Relaxed surfaces of TiW3 (Fm-3m)

Miller indices refer to the conventional cell with roughly a = 6.3 Å. A slab's termination, or an adsorbate's site, needn't be the most stable one. Unless it was free, the lattice is the bulk crystal's, which may come from another functional.

A (110) slab with S added as an adsorbate (STi8W24), relaxed in r2SCAN with the first 16 atoms held:
33
Lattice="4.4686 6.3196 0 -4.4686 6.3196 0 0 0 21.443" pbc="T T F"
Ti 0 0 6.071
Ti 0 6.32 6.071
W -2.234 4.71 6.173
W 2.234 4.71 6.173
W -2.234 7.929 6.173
W 2.234 7.929 6.173
W 0 3.16 6.26
W 0 9.479 6.26
W 0 1.574 8.349
W 0 4.745 8.349
W -2.234 6.32 8.321
W 2.234 6.32 8.321
W 0 7.894 8.349
W 0 11.065 8.349
Ti -2.234 3.16 8.375
Ti 2.234 3.16 8.375
Ti 0.001 6.335 10.543
Ti 0.001 12.624 10.543
W 0.001 3.16 10.624
W -2.229 4.732 10.6
W 2.231 4.733 10.599
W -2.238 7.907 10.599
W 2.24 7.907 10.6
W 0.001 9.479 10.643
W -2.232 6.32 12.682
W 2.237 6.319 12.682
W 0.002 1.487 12.804
W 0.002 4.833 12.804
W 0.002 7.873 12.765
W 0.002 11.086 12.765
Ti -2.217 3.16 12.957
Ti 2.22 3.159 12.957
S -0.001 3.16 14.486

A (110) slab with S added as an adsorbate (STi8W24), relaxed in r2SCAN with the first 16 atoms held:
33
Lattice="4.4686 6.3196 0 -4.4686 6.3196 0 0 0 21.443" pbc="T T F"
Ti 0 0 6.071
Ti 0 6.32 6.071
W -2.234 4.71 6.173
W 2.234 4.71 6.173
W -2.234 7.929 6.173
W 2.234 7.929 6.173
W 0 3.16 6.26
W 0 9.479 6.26
W 0 1.574 8.349
W 0 4.745 8.349
W -2.234 6.32 8.321
W 2.234 6.32 8.321
W 0 7.894 8.349
W 0 11.065 8.349
Ti -2.234 3.16 8.375
Ti 2.234 3.16 8.375
W 0.005 3.155 10.632
W -2.234 4.705 10.558
W 2.234 4.762 10.579
Ti -4.459 6.324 10.577
Ti -0.01 6.324 10.577
W -2.234 7.901 10.609
W 2.234 7.912 10.61
W -0.005 9.474 10.632
W -0.005 4.781 12.748
W -2.234 6.245 12.707
W 2.234 6.37 12.68
W 0.005 11.101 12.748
W 0.037 1.578 12.832
W -0.037 7.898 12.832
Ti 2.234 3.285 12.854
Ti 2.234 9.475 12.873
S -2.234 7.875 14.451
